Relaxed structures: Fm-3m Cu(111) on P63/mmc Al5C3N(0001)

7 cells of Cu(111) on 4 of Al5C3N(0001), with [12-3] along [11-20]; the film is strained by −0.5% and −0.5% in the plane and +0.3% along its normal. The learned potential PET-MAD placed the film on the substrate, for up to three pairs of terminations. DFT then relaxed up to 6 Å on each side of the interface, with the rest of the substrate held and the rest of the film rigid, and the same atoms of each slab alone.

The interface (Al40C24Cu42N8), relaxed in r2SCAN+rVV10:
114
Lattice="6.6445 0 0 -3.3223 5.7543 0 0 0 44.8" pbc="T T F"
N -1.659 2.874 6.812
N 1.663 2.874 6.812
N -3.32 5.751 6.812
N 0.002 5.751 6.812
Al 1.663 0.956 6.951
Al 4.985 0.956 6.951
Al 0.001 3.833 6.951
Al 3.324 3.833 6.951
Al 1.662 2.873 8.842
Al 4.985 2.873 8.842
Al 0.001 5.75 8.842
Al 3.324 5.75 8.842
C 1.663 0.955 9.162
C 4.985 0.955 9.162
C 0.002 3.832 9.162
C 3.324 3.832 9.162
Al 1.661 0.959 11.074
Al 4.984 0.959 11.074
Al 0 3.836 11.074
Al 3.322 3.836 11.074
C 0 0 12.064
C 3.322 0 12.064
C -1.661 2.877 12.064
C 1.661 2.877 12.064
Al 0 1.918 13.055
Al 3.322 1.918 13.055
Al -1.661 4.795 13.055
Al 1.661 4.795 13.055
C 0 1.918 14.971
C 3.322 1.918 14.971
C -1.661 4.795 14.971
C 1.661 4.795 14.971
Al 0 0 15.263
Al 3.322 0 15.263
Al -1.661 2.877 15.263
Al 1.661 2.877 15.263
N 0 0 17.253
N 3.322 0 17.253
Al 0 1.918 17.253
Al 3.322 1.918 17.253
N -1.661 2.877 17.253
N 1.661 2.877 17.253
Al -1.661 4.795 17.253
Al 1.661 4.795 17.253
Al 0 0 19.244
Al 3.322 0 19.244
Al -1.661 2.877 19.244
Al 1.661 2.877 19.244
C 0 1.918 19.535
C 3.322 1.918 19.535
C -1.661 4.795 19.535
C 1.661 4.795 19.535
Al 0.001 1.927 21.449
Al 3.313 1.918 21.449
Al -1.663 4.796 21.448
Al 1.665 4.79 21.449
C 3.315 0.006 22.439
C -1.657 2.881 22.44
C 3.319 5.749 22.44
C 1.659 2.879 22.456
Al 1.638 0.958 23.447
Al 4.98 0.961 23.409
Al 3.333 3.823 23.448
Al 0.004 3.856 23.447
C 4.977 0.961 25.33
C 1.615 0.958 25.371
C 3.34 3.806 25.373
C 0.011 3.875 25.372
Al 3.307 0.048 25.648
Al 3.281 5.727 25.648
Al -1.623 2.864 25.652
Al 1.655 2.88 25.71
Cu 1.34 0.512 27.631
Cu 3.865 3.811 27.63
Cu -0.263 4.35 27.639
Cu 3.615 1.344 27.909
Cu -0.674 1.962 27.92
Cu 2.004 5.367 27.91
Cu 1.646 2.893 28.141
Cu 2.606 0.141 29.789
Cu -1.216 3.447 29.796
Cu 3.558 5.105 29.786
Cu 4.971 0.977 29.981
Cu 0.696 1.753 29.978
Cu 3.118 2.644 29.972
Cu 1.136 4.294 29.975
Cu -1.658 4.826 31.893
Cu -0.234 0.689 31.981
Cu 2.147 1.525 31.957
Cu 4.529 2.371 31.978
Cu 0.227 3.173 31.958
Cu 2.617 4.014 31.954
Cu 0.693 5.654 31.981
Cu 1.194 0.433 34.024
Cu 3.567 1.255 34.024
Cu -0.704 2.077 34.024
Cu 1.669 2.9 34.024
Cu 4.042 3.721 34.024
Cu -0.23 4.544 34.024
Cu 2.143 5.366 34.024
Cu 2.615 0.152 36.063
Cu 4.988 0.974 36.063
Cu 0.716 1.796 36.063
Cu 3.089 2.618 36.063
Cu -1.182 3.44 36.063
Cu 1.191 4.262 36.063
Cu 3.564 5.084 36.063
Cu -0.233 0.7 38.098
Cu 2.141 1.522 38.098
Cu 4.514 2.344 38.098
Cu 0.242 3.166 38.098
Cu 2.615 3.989 38.098
Cu -1.656 4.811 38.098
Cu 0.717 5.632 38.098

The strained slab of Fm-3m Cu(111) alone (Cu42), relaxed in r2SCAN+rVV10:
42
Lattice="6.6445 0 0 -3.3223 5.7543 0 0 0 24" pbc="T T F"
Cu 1.16 0.438 6.87
Cu 3.533 1.26 6.87
Cu -0.739 2.082 6.87
Cu 1.634 2.904 6.87
Cu 4.008 3.726 6.87
Cu -0.264 4.548 6.87
Cu 2.109 5.37 6.87
Cu 2.586 0.167 8.912
Cu 4.959 0.989 8.912
Cu 0.687 1.811 8.912
Cu 3.06 2.633 8.912
Cu -1.211 3.455 8.912
Cu 1.162 4.277 8.912
Cu 3.535 5.099 8.912
Cu -0.255 0.719 10.961
Cu 2.118 1.541 10.961
Cu 4.492 2.363 10.961
Cu 0.22 3.185 10.961
Cu 2.593 4.007 10.961
Cu -1.678 4.829 10.961
Cu 0.695 5.651 10.961
Cu 1.173 0.438 13.019
Cu 3.546 1.26 13.019
Cu -0.725 2.082 13.019
Cu 1.648 2.904 13.019
Cu 4.021 3.726 13.019
Cu -0.251 4.548 13.019
Cu 2.122 5.37 13.019
Cu 2.593 0.157 15.057
Cu 4.966 0.979 15.057
Cu 0.695 1.801 15.057
Cu 3.068 2.623 15.057
Cu -1.204 3.445 15.057
Cu 1.169 4.267 15.057
Cu 3.543 5.089 15.057
Cu -0.254 0.705 17.093
Cu 2.119 1.527 17.093
Cu 4.492 2.349 17.093
Cu 0.221 3.171 17.093
Cu 2.594 3.993 17.093
Cu -1.678 4.815 17.093
Cu 0.696 5.637 17.093

The interface (Al40C24Cu42N8), relaxed in r2SCAN+rVV10:
114
Lattice="6.6445 0 0 -3.3223 5.7543 0 0 0 44.8" pbc="T T F"
Al 1.66 2.876 6.769
Al 4.983 2.876 6.769
Al -0.001 5.753 6.769
Al 3.322 5.753 6.769
C 0 1.917 7.012
C 3.322 1.917 7.012
C -1.662 4.794 7.012
C 1.661 4.794 7.012
Al 0.003 1.916 8.954
Al 3.326 1.916 8.954
Al -1.658 4.793 8.954
Al 1.665 4.793 8.954
C -1.66 2.875 9.961
C 1.662 2.875 9.961
C -3.322 5.753 9.961
C 0.001 5.753 9.961
Al 1.661 0.958 10.945
Al 4.984 0.958 10.945
Al 0 3.835 10.945
Al 3.323 3.835 10.945
C 1.661 0.959 12.859
C 4.983 0.959 12.859
C 0 3.836 12.859
C 3.322 3.836 12.859
Al 0 0 13.151
Al 3.322 0 13.151
Al -1.661 2.877 13.151
Al 1.661 2.877 13.151
N 0 0 15.141
N 3.322 0 15.141
Al 1.661 0.959 15.141
Al 4.983 0.959 15.141
N -1.661 2.877 15.141
N 1.661 2.877 15.141
Al 0 3.836 15.141
Al 3.322 3.836 15.141
Al 0 0 17.132
Al 3.322 0 17.132
Al -1.661 2.877 17.132
Al 1.661 2.877 17.132
C 1.661 0.959 17.424
C 4.983 0.959 17.424
C 0 3.836 17.424
C 3.322 3.836 17.424
Al 1.661 0.959 19.339
Al 4.983 0.959 19.339
Al 0 3.836 19.339
Al 3.322 3.836 19.339
C 0 0 20.331
C 3.322 0 20.331
C -1.661 2.877 20.331
C 1.661 2.877 20.331
Al 0 1.918 21.328
Al 3.327 1.92 21.322
Al -1.665 4.798 21.322
Al 1.661 4.79 21.322
C 0 1.917 23.248
C 3.334 1.92 23.237
C -1.668 4.803 23.237
C 1.657 4.784 23.236
Al 3.323 -0.001 23.53
Al -1.655 2.888 23.542
Al 1.669 2.867 23.542
Al 3.309 5.751 23.542
N 3.322 0 25.523
Al 0.001 1.916 25.527
Al 3.339 1.909 25.499
Al -1.663 4.813 25.497
Al 1.645 4.783 25.504
N -1.655 2.896 25.561
N 1.677 2.862 25.557
N 3.303 5.745 25.558
Cu -1.833 3.458 27.844
Cu 2.352 2.715 27.878
Cu 2.936 5.225 27.858
Cu 1.956 0.218 28.044
Cu 4.296 1.055 28.046
Cu 0.532 4.358 28.056
Cu 0.045 1.881 28.169
Cu 3.368 3.794 29.923
Cu 2.872 1.347 30.028
Cu -0.92 4.586 30.023
Cu 1.496 5.44 30.028
Cu 0.521 0.483 30.079
Cu 5.243 2.156 30.078
Cu 1.008 2.984 30.087
Cu 5.72 0.774 32.102
Cu 1.454 1.589 32.103
Cu 3.814 2.425 32.082
Cu -0.444 3.242 32.103
Cu 1.943 4.066 32.086
Cu -2.348 4.865 32.081
Cu 0.028 5.703 32.063
Cu 1.921 0.232 34.155
Cu 4.294 1.054 34.155
Cu 0.023 1.876 34.155
Cu 2.396 2.698 34.155
Cu -1.876 3.52 34.155
Cu 0.497 4.342 34.155
Cu 2.87 5.165 34.155
Cu 0.502 0.499 36.194
Cu 2.875 1.321 36.194
Cu 5.248 2.143 36.194
Cu 0.977 2.966 36.194
Cu 3.35 3.788 36.194
Cu -0.922 4.61 36.194
Cu 1.451 5.432 36.194
Cu 5.723 0.774 38.229
Cu 1.451 1.596 38.229
Cu 3.824 2.418 38.229
Cu -0.447 3.24 38.229
Cu 1.926 4.062 38.229
Cu -2.346 4.884 38.229
Cu 0.027 5.706 38.229
